Relaxed crystal structures

TbBi2O4Br (P4/mmm), relaxed in PBE:
{"group": "P4/mmm", "cell": {"a": 3.923, "c": 9.377}, "sites": [["Tb", "1a", 0, 0, 0], ["Bi", "2h", 0.5, 0.5, 0.2675], ["O", "4i", 0, 0.5, 0.1487], ["Br", "1b", 0, 0, 0.5]]}

Lu3O4Br (P4/mmm), relaxed in PBE:
{"group": "P4/mmm", "cell": {"a": 3.862, "c": 9.011}, "sites": [["Lu", "1a", 0, 0, 0], ["Lu", "2h", 0.5, 0.5, 0.2501], ["O", "4i", 0, 0.5, 0.1511], ["Br", "1b", 0, 0, 0.5]]}

Er3O4Br (Cmcm), relaxed in PBE:
{"group": "Cmcm", "cell": {"a": 3.739, "b": 12.48, "c": 10.67}, "sites": [["Er", "4c", 0, 0.9291, 0.25], ["Er", "8f", 0, 0.3654, 0.9734], ["O", "8f", 0, 0.4794, 0.1283], ["O", "8f", 0, 0.821, 0.0691], ["Br", "4c", 0, 0.1731, 0.25]]}

LuOBr (R-3m), relaxed in PBE:
{"group": "R-3m", "cell": {"a": 3.773, "c": 32.632}, "sites": [["Lu", "6c", 0, 0, 0.2095], ["O", "6c", 0, 0, 0.1408], ["Br", "6c", 0, 0, 0.3985]]}

Lu2ScO4Br (Cmcm), relaxed in PBE:
{"group": "Cmcm", "cell": {"a": 3.972, "b": 11.098, "c": 11.417}, "sites": [["Sc", "4c", 0, 0.3744, 0.25], ["Lu", "8f", 0, 0.6829, 0.1033], ["O", "4c", 0, 0.8118, 0.25], ["O", "4c", 0, 0.555, 0.25], ["O", "8f", 0, 0.2718, 0.0926], ["Br", "4a", 0, 0, 0]]}

Lu2AlO4Br (Cmcm), relaxed in PBE:
{"group": "Cmcm", "cell": {"a": 3.931, "b": 10.431, "c": 11.204}, "sites": [["Lu", "8f", 0, 0.3234, 0.1036], ["Al", "4c", 0, 0.6365, 0.25], ["O", "4c", 0, 0.1841, 0.25], ["O", "4c", 0, 0.4636, 0.25], ["O", "8f", 0, 0.2758, 0.6016], ["Br", "4a", 0, 0, 0]]}
